Relaxed structures from a DFT study of the aqueous cleavage of the B-N bond of B(OH)2-NHSiH3 (a cluster model of SiBN) by HF with H3O⁺; 3 further explicit waters, its parts already together

They can include metastable forms and fragments. Learned potentials proposed many of the starting structures.

The reactants' complex (1 B, 1 F, 16 H, 1 N, 6 O and 1 Si atoms, charge +1, singlet), relaxed in B3LYP-D4 in a continuum of water:
26
pbc="F F F"
O -0.746 2.632 -0.083
B -1.528 1.751 0.554
O -2.685 2.074 1.179
N -1.155 0.27 0.643
Si -2.441 -0.914 1.177
F 1.071 0.013 2.274
O 1.371 1.557 -1.307
O 0.004 -0.723 -1.75
O 2.632 -0.075 0.486
O 1.942 -2.419 -0.765
H 0.072 2.279 -0.532
H -2.921 3.014 1.128
H -0.759 -0.053 -0.276
H -2.784 -0.586 2.572
H -1.805 -2.24 1.059
H -3.574 -0.756 0.248
H 0.637 -1.437 -1.501
H 2.577 -2.847 -1.363
H -0.334 0.197 1.297
H 1.807 2.046 -2.021
H -0.519 -1.06 -2.492
H 0.916 0.784 -1.724
H 2.483 -0.949 0.044
H 1.794 -0.029 1.491
H 2.306 0.595 -0.168
H 1.639 -3.124 -0.17

The products' complex (1 B, 1 F, 16 H, 1 N, 6 O and 1 Si atoms, charge +1, singlet), relaxed in B3LYP-D4 in a continuum of water:
26
pbc="F F F"
O -0.092 0.025 1.871
B 1.135 -0.523 2.063
O 2.26 -0.129 1.433
N -0.903 -0.119 -1.891
Si -1.036 -1.749 -1.073
F 1.266 -1.544 2.953
O -2.221 -1.143 2.953
O -0.659 1.942 0.031
O 1.718 0.233 -2.794
O 1.999 1.744 -0.5
H -0.85 -0.429 2.335
H 1.945 0.837 -2.047
H 1.845 0.76 -3.598
H -1.284 -2.715 -2.159
H -2.166 -1.657 -0.13
H 0.259 -1.969 -0.409
H -2.562 -1.78 2.304
H -2.058 -1.669 3.752
H 0.027 -0.007 -2.378
H -1.64 0.035 -2.593
H 2.152 0.586 0.752
H -1.263 2.654 0.29
H -0.556 1.352 0.816
H 2.566 2.526 -0.412
H 1.073 2.054 -0.356
H -0.954 0.681 -1.215

An intermediate (1 B, 1 F, 16 H, 1 N, 6 O and 1 Si atoms, charge +1, singlet), relaxed in B3LYP-D4 in a continuum of water:
26
pbc="F F F"
O -0.704 2.038 0.273
B -0.527 1.057 1.336
O -1.291 -0.137 1.097
N 1.014 0.584 1.42
Si 1.364 -0.818 2.526
F -0.814 1.659 2.594
O -0.008 1.339 -2.069
O -0.676 -1.876 -0.907
O 1.633 -0.495 -1.272
O -1.742 -0.356 -2.902
H -0.369 2.916 0.509
H -2.24 0.05 1.044
H 1.341 0.336 0.467
H 2.824 -0.821 2.749
H 0.925 -2.036 1.824
H 0.626 -0.591 3.782
H 1.575 1.402 1.691
H -0.316 1.668 -1.136
H 0.742 0.683 -1.866
H -0.763 0.749 -2.444
H -0.92 -1.315 -0.126
H -0.839 -2.794 -0.646
H 0.954 -1.211 -1.209
H 2.385 -0.852 -1.769
H -2.671 -0.134 -2.734
H -1.506 -1.046 -2.232
